Relaxed structures from a DFT study of cyclo[C(CH3)CH2CH2CH2CH] adsorbed on Al/Sc-terminated Al3Sc(111)

They can include metastable forms and reference structures, such as a clean host or a free molecule. Learned potentials proposed many of the starting structures, and made any amorphous part.

A slab (Al48C6H10Sc16), relaxed in rev-vdW-DF2 with the first 32 atoms held:
80
Lattice="11.5808 0 0 -5.7904 10.0292 0 0 0 25" pbc="T T F"
Sc 0 0 6
Al 2.895 0 6
Sc 5.79 0 6
Al 8.686 0 6
Al -1.448 2.507 6
Al 1.448 2.507 6
Al 4.343 2.507 6
Al 7.238 2.507 6
Sc -2.895 5.015 6
Al 0 5.015 6
Sc 2.895 5.015 6
Al 5.79 5.015 6
Al -4.343 7.522 6
Al -1.448 7.522 6
Al 1.448 7.522 6
Al 4.343 7.522 6
Al 1.448 0.836 8.364
Al 4.343 0.836 8.364
Al 7.238 0.836 8.364
Al 10.133 0.836 8.364
Sc 0 3.343 8.364
Al 2.895 3.343 8.364
Sc 5.79 3.343 8.364
Al 8.686 3.343 8.364
Al -1.448 5.85 8.364
Al 1.448 5.85 8.364
Al 4.343 5.85 8.364
Al 7.238 5.85 8.364
Sc -2.895 8.358 8.364
Al 0 8.358 8.364
Sc 2.895 8.358 8.364
Al 5.79 8.358 8.364
Sc 2.89 1.674 10.715
Sc 8.685 1.676 10.713
Sc -0.006 6.685 10.712
Sc 5.785 6.689 10.717
Al -0.002 1.708 10.77
Al 5.79 1.688 10.79
Al -1.427 4.166 10.765
Al 1.413 4.162 10.769
Al 4.365 4.167 10.761
Al 7.201 4.161 10.775
Al -2.9 6.724 10.773
Al 2.891 6.724 10.767
Al -4.321 9.179 10.766
Al -1.465 9.186 10.791
Al 1.451 9.193 10.784
Al 4.307 9.178 10.773
Sc 11.578 0.001 13.057
Sc -2.896 5.015 13.057
Sc 2.892 5.016 13.052
Sc 5.786 -0.001 13.202
Al -1.43 2.527 13.243
Al 4.364 2.55 13.182
Al 7.228 2.532 13.229
Al -0.009 4.988 13.242
Al 5.784 4.996 13.248
Al -1.48 7.52 13.217
Al 1.481 7.529 13.179
Al -2.92 9.988 13.195
Al 2.902 10.003 13.207
Al 1.432 2.515 13.257
Al -4.331 7.535 13.25
Al 4.328 7.531 13.263
H -0.141 7.197 15.807
H 6.88 0.896 16.028
H 3.11 0.981 16.003
H 1.944 8.359 15.956
H 4.517 2.073 16.164
C 0.517 10.019 16.245
C 4.054 1.153 16.549
H -2.168 8.287 16.451
C -0.817 10.009 16.476
C 1.164 8.715 16.65
C -0.033 7.746 16.759
C -1.263 8.651 16.969
H 3.776 1.325 17.605
H 0.09 6.996 17.552
H 1.662 8.855 17.629
H -1.534 8.738 18.039

A slab (Al48C6H10Sc16), relaxed in rev-vdW-DF2 with the first 32 atoms held:
80
Lattice="11.5808 0 0 -5.7904 10.0292 0 0 0 25" pbc="T T F"
Sc 0 0 6
Al 2.895 0 6
Sc 5.79 0 6
Al 8.686 0 6
Al -1.448 2.507 6
Al 1.448 2.507 6
Al 4.343 2.507 6
Al 7.238 2.507 6
Sc -2.895 5.015 6
Al 0 5.015 6
Sc 2.895 5.015 6
Al 5.79 5.015 6
Al -4.343 7.522 6
Al -1.448 7.522 6
Al 1.448 7.522 6
Al 4.343 7.522 6
Al 1.448 0.836 8.364
Al 4.343 0.836 8.364
Al 7.238 0.836 8.364
Al 10.133 0.836 8.364
Sc 0 3.343 8.364
Al 2.895 3.343 8.364
Sc 5.79 3.343 8.364
Al 8.686 3.343 8.364
Al -1.448 5.85 8.364
Al 1.448 5.85 8.364
Al 4.343 5.85 8.364
Al 7.238 5.85 8.364
Sc -2.895 8.358 8.364
Al 0 8.358 8.364
Sc 2.895 8.358 8.364
Al 5.79 8.358 8.364
Sc 2.889 1.676 10.713
Sc 8.684 1.674 10.714
Sc -0.002 6.685 10.713
Sc 5.787 6.689 10.717
Al -0.004 1.708 10.769
Al 5.786 1.689 10.791
Al -1.424 4.165 10.764
Al 1.415 4.164 10.77
Al 4.367 4.165 10.768
Al 7.203 4.163 10.769
Al -2.899 6.724 10.767
Al 2.893 6.725 10.773
Al -4.319 9.18 10.767
Al -1.464 9.189 10.789
Al 1.452 9.19 10.784
Al 4.309 9.177 10.77
Sc 11.579 0.001 13.056
Sc -2.896 5.016 13.052
Sc 2.893 5.016 13.058
Sc 5.79 -0.001 13.2
Al -1.429 2.527 13.241
Al 4.356 2.542 13.213
Al 7.22 2.539 13.201
Al -0.007 4.988 13.241
Al 5.784 4.996 13.247
Al -4.327 7.539 13.247
Al -1.481 7.518 13.193
Al 1.481 7.53 13.203
Al -2.918 10.002 13.207
Al 2.904 9.991 13.191
Al 1.433 2.516 13.26
Al 4.333 7.527 13.266
H 0.042 7.193 15.798
H 4.763 0.939 16.022
H 8.533 0.86 16.018
H -1.994 8.441 15.95
C 5.294 0.008 16.241
H 7.175 2.012 16.171
H 2.111 8.192 16.453
C 0.836 9.97 16.48
C 7.595 1.073 16.558
C -1.2 8.763 16.644
C -0.047 7.742 16.753
C 1.221 8.593 16.97
H -0.207 6.995 17.541
H 7.874 1.231 17.616
H -1.69 8.923 17.624
H 1.492 8.665 18.041

A slab (Al48C6H10Sc16), relaxed in rev-vdW-DF2 with the first 32 atoms held:
80
Lattice="11.5808 0 0 -5.7904 10.0292 0 0 0 25" pbc="T T F"
Sc 0 0 6
Al 2.895 0 6
Sc 5.79 0 6
Al 8.686 0 6
Al -1.448 2.507 6
Al 1.448 2.507 6
Al 4.343 2.507 6
Al 7.238 2.507 6
Sc -2.895 5.015 6
Al 0 5.015 6
Sc 2.895 5.015 6
Al 5.79 5.015 6
Al -4.343 7.522 6
Al -1.448 7.522 6
Al 1.448 7.522 6
Al 4.343 7.522 6
Al 1.448 0.836 8.364
Al 4.343 0.836 8.364
Al 7.238 0.836 8.364
Al 10.133 0.836 8.364
Sc 0 3.343 8.364
Al 2.895 3.343 8.364
Sc 5.79 3.343 8.364
Al 8.686 3.343 8.364
Al -1.448 5.85 8.364
Al 1.448 5.85 8.364
Al 4.343 5.85 8.364
Al 7.238 5.85 8.364
Sc -2.895 8.358 8.364
Al 0 8.358 8.364
Sc 2.895 8.358 8.364
Al 5.79 8.358 8.364
Sc 2.888 1.676 10.712
Sc 8.683 1.674 10.715
Sc -0.003 6.685 10.713
Sc 5.785 6.689 10.717
Al -0.005 1.708 10.769
Al 5.785 1.689 10.791
Al -1.425 4.165 10.764
Al 1.414 4.164 10.77
Al 4.366 4.166 10.768
Al 7.201 4.163 10.769
Al -2.9 6.723 10.767
Al 2.892 6.725 10.774
Al -4.321 9.18 10.766
Al -1.465 9.189 10.787
Al 1.451 9.19 10.785
Al 4.308 9.177 10.77
Sc 11.576 0.001 13.056
Sc 2.891 5.016 13.059
Sc 8.682 5.015 13.052
Al -1.431 2.526 13.242
Al 4.355 2.542 13.212
Al 7.218 2.537 13.204
Al -0.009 4.987 13.241
Al 5.782 4.995 13.247
Al -4.329 7.539 13.247
Al -1.484 7.517 13.189
Al 1.478 7.53 13.207
Al -2.922 10.001 13.202
Sc -0.006 10.027 13.198
Al 2.9 9.991 13.192
Al 1.431 2.515 13.26
Al 4.331 7.527 13.266
H -0.116 7.178 15.796
H -2.115 8.486 15.938
H 8.484 0.759 16.035
H 4.715 0.954 16.019
C 5.218 0.007 16.239
H 7.162 1.953 16.174
H 1.978 8.114 16.465
C 0.756 9.929 16.482
C 7.549 1.002 16.567
C -1.316 8.783 16.637
C -0.194 7.729 16.75
C 1.097 8.541 16.975
H -0.381 6.986 17.537
H 7.824 1.154 17.627
H -1.807 8.957 17.614
H 1.363 8.606 18.048

A slab (Al48C6H10Sc16), relaxed in rev-vdW-DF2 with the first 32 atoms held:
80
Lattice="11.5808 0 0 -5.7904 10.0292 0 0 0 25" pbc="T T F"
Sc 0 0 6
Al 2.895 0 6
Sc 5.79 0 6
Al 8.686 0 6
Al -1.448 2.507 6
Al 1.448 2.507 6
Al 4.343 2.507 6
Al 7.238 2.507 6
Sc -2.895 5.015 6
Al 0 5.015 6
Sc 2.895 5.015 6
Al 5.79 5.015 6
Al -4.343 7.522 6
Al -1.448 7.522 6
Al 1.448 7.522 6
Al 4.343 7.522 6
Al 1.448 0.836 8.364
Al 4.343 0.836 8.364
Al 7.238 0.836 8.364
Al 10.133 0.836 8.364
Sc 0 3.343 8.364
Al 2.895 3.343 8.364
Sc 5.79 3.343 8.364
Al 8.686 3.343 8.364
Al -1.448 5.85 8.364
Al 1.448 5.85 8.364
Al 4.343 5.85 8.364
Al 7.238 5.85 8.364
Sc -2.895 8.358 8.364
Al 0 8.358 8.364
Sc 2.895 8.358 8.364
Al 5.79 8.358 8.364
Sc 2.895 1.674 10.712
Sc 8.678 1.675 10.714
Sc -0.005 6.688 10.717
Sc 5.787 6.686 10.714
Al -0.004 1.688 10.79
Al 5.787 1.707 10.769
Al -1.425 4.165 10.768
Al 1.413 4.163 10.767
Al 4.367 4.165 10.764
Al 7.205 4.164 10.77
Al -2.898 6.725 10.773
Al 2.891 6.723 10.767
Al -4.338 9.191 10.785
Al -1.481 9.177 10.771
Al 1.472 9.179 10.769
Al 4.325 9.189 10.789
Sc 5.788 0.001 13.057
Sc 2.893 5.015 13.051
Sc 8.683 5.016 13.059
Sc -0.002 0.001 13.199
Al -1.434 2.541 13.209
Al 1.434 2.538 13.195
Al 4.362 2.527 13.241
Al -0.007 4.992 13.247
Al 5.782 4.989 13.242
Al -4.309 7.533 13.201
Al 1.461 7.537 13.247
Al 4.305 7.521 13.193
Al -2.887 9.996 13.198
Al 2.872 9.999 13.214
Al 7.223 2.515 13.26
Al -1.458 7.528 13.266
H 2.597 1.099 15.807
H 10.286 0.587 16.026
H 0.644 2.472 15.961
H 6.052 7.184 16.006
C -0.23 0.465 16.244
H 4.458 7.979 16.169
H -3.295 8.829 16.445
C 6.148 9.296 16.477
C 5.489 7.96 16.552
C 0.663 1.613 16.652
C 2.055 0.956 16.759
C -4.015 9.483 16.967
H 2.677 1.394 17.552
H 0.32 1.998 17.632
H 5.456 7.636 17.608
H -3.973 9.199 18.036

A slab (Al48C6H10Sc16), relaxed in rev-vdW-DF2 with the first 32 atoms held:
80
Lattice="11.5808 0 0 -5.7904 10.0292 0 0 0 25" pbc="T T F"
Sc 0 0 6
Al 2.895 0 6
Sc 5.79 0 6
Al 8.686 0 6
Al -1.448 2.507 6
Al 1.448 2.507 6
Al 4.343 2.507 6
Al 7.238 2.507 6
Sc -2.895 5.015 6
Al 0 5.015 6
Sc 2.895 5.015 6
Al 5.79 5.015 6
Al -4.343 7.522 6
Al -1.448 7.522 6
Al 1.448 7.522 6
Al 4.343 7.522 6
Al 1.448 0.836 8.364
Al 4.343 0.836 8.364
Al 7.238 0.836 8.364
Al 10.133 0.836 8.364
Sc 0 3.343 8.364
Al 2.895 3.343 8.364
Sc 5.79 3.343 8.364
Al 8.686 3.343 8.364
Al -1.448 5.85 8.364
Al 1.448 5.85 8.364
Al 4.343 5.85 8.364
Al 7.238 5.85 8.364
Sc -2.895 8.358 8.364
Al 0 8.358 8.364
Sc 2.895 8.358 8.364
Al 5.79 8.358 8.364
Sc 2.89 1.675 10.713
Sc 8.686 1.678 10.708
Sc -0.003 6.685 10.711
Sc 5.785 6.69 10.717
Al -0.002 1.711 10.768
Al 5.789 1.692 10.796
Al -1.425 4.168 10.765
Al 1.416 4.165 10.771
Al 4.365 4.168 10.768
Al 7.202 4.163 10.775
Al -2.898 6.725 10.771
Al 2.891 6.728 10.776
Al -4.321 9.18 10.761
Al -1.461 9.188 10.79
Al 1.45 9.192 10.786
Al 4.309 9.18 10.765
Sc 11.578 0.002 13.05
Sc -2.894 5.017 13.057
Sc 2.892 5.019 13.061
Sc 5.789 0.005 13.204
Al -1.429 2.528 13.242
Al 4.357 2.548 13.204
Al 7.233 2.534 13.228
Al -0.008 4.992 13.246
Al 5.784 4.996 13.247
Al -4.328 7.539 13.244
Al -1.469 7.521 13.217
Al 1.467 7.532 13.219
Al -2.922 9.995 13.182
Al 2.904 10.001 13.176
Al 1.433 2.516 13.26
Al 4.328 7.533 13.259
H 3.262 0.394 15.934
H -2.033 8.093 15.902
H 5.744 1.476 16.003
H 2.518 8.746 16.067
C 5.446 0.453 16.248
H 8.189 0.498 16.168
H 0.138 7.335 16.53
C 0.534 9.486 16.513
C 2.021 9.583 16.585
C 4.04 0.082 16.653
C -1.68 8.579 16.828
C -0.184 8.263 17.035
H 3.796 0.591 17.605
H -2.315 8.212 17.646
H 2.332 9.527 17.644
H 0.069 8.136 18.105
